Relaxed structures from a DFT study of gaseous Si(OtBu); name: (tert-butoxo)silicon

They can include metastable forms and fragments. An ion may have rearranged or come apart. Learned potentials proposed many of the starting structures.

The neutral form of Si(OtBu) (4 C, 9 H, 1 O and 1 Si atoms, doublet), relaxed in ωB97X-D3(BJ):
15
pbc="F F F"
Si -0.123 0.443 -2.909
C 0.3 1.399 0.237
C 0.094 -0.065 -0.149
C 1.02 -0.981 0.647
C -1.368 -0.479 0.015
O 0.469 -0.232 -1.542
H 1.348 1.694 0.071
H 0.057 1.557 1.299
H -0.35 2.051 -0.369
H 2.07 -0.697 0.484
H 0.89 -2.026 0.327
H 0.799 -0.913 1.724
H -1.508 -1.522 -0.309
H -1.677 -0.397 1.068
H -2.021 0.17 -0.591

The cation of Si(OtBu) (4 C, 9 H, 1 O and 1 Si atoms, charge +1, singlet), relaxed in ωB97X-D3(BJ):
15
pbc="F F F"
Si 0.554 -0.132 -3.081
C 0.247 1.447 0.301
C 0.015 -0.004 -0.085
C 1.015 -0.96 0.541
C -1.428 -0.448 0.08
O 0.284 -0.067 -1.579
H 1.283 1.754 0.098
H 0.066 1.555 1.381
H -0.447 2.117 -0.229
H 2.05 -0.646 0.337
H 0.864 -1.988 0.181
H 0.868 -0.957 1.631
H -1.572 -1.477 -0.279
H -1.681 -0.422 1.151
H -2.116 0.228 -0.448

The anion of Si(OtBu) (4 C, 9 H, 1 O and 1 Si atoms, charge -1, triplet), relaxed in ωB97X-D3(BJ):
15
pbc="F F F"
Si 0.18 -2.652 1.388
C 1.32 0.354 0.469
C -0.113 -0.105 0.159
C -0.189 -0.657 -1.273
C -1.08 1.078 0.31
O -0.527 -1.086 1.085
H 2.006 -0.505 0.403
H 1.373 0.747 1.497
H 1.651 1.14 -0.233
H -1.217 -0.989 -1.491
H 0.108 0.105 -2.015
H 0.472 -1.533 -1.367
H -0.83 1.899 -0.385
H -1.041 1.461 1.343
H -2.111 0.744 0.11
